Relaxed surfaces of TaCoTe4 (Pmn21)

Miller indices refer to the conventional cell with roughly a = 3.7 Å, b = 12.2 Å, c = 13.1 Å. A slab's termination, or an adsorbate's site, needn't be the most stable one. Unless it was free, the lattice is the bulk crystal's, which may come from another functional.

A (001) slab (4 Co, 4 Ta and 16 Te atoms), relaxed in r2SCAN+rVV10 with the first 8 atoms held:
24
Lattice="3.6903 0 0 0 12.4989 0 0 0 25.3777" pbc="T T F"
Te 0 4.393 10.557
Te 0 10.7 10.867
Te 1.845 7.323 11.173
Te 1.845 1.519 11.287
Te 1.845 4.11 14.09
Te 1.845 9.93 14.17
Te 0 0.77 14.538
Te 0 7.001 14.776
Te 0 2.565 7.537
Te 0 8.406 7.451
Te 1.845 11.725 7.856
Te 1.845 5.502 8.128
Co 1.845 3.195 9.284
Ta 1.845 9.202 9.322
Ta 0 0.716 9.421
Co 0 6.701 9.412
Co 0 9.307 15.932
Ta 0 3.286 15.95
Co 1.845 5.801 16.056
Ta 1.845 11.773 16.066
Te 1.845 8.099 17.209
Te 1.845 1.813 17.54
Te 0 5.167 17.806
Te 0 10.976 17.932
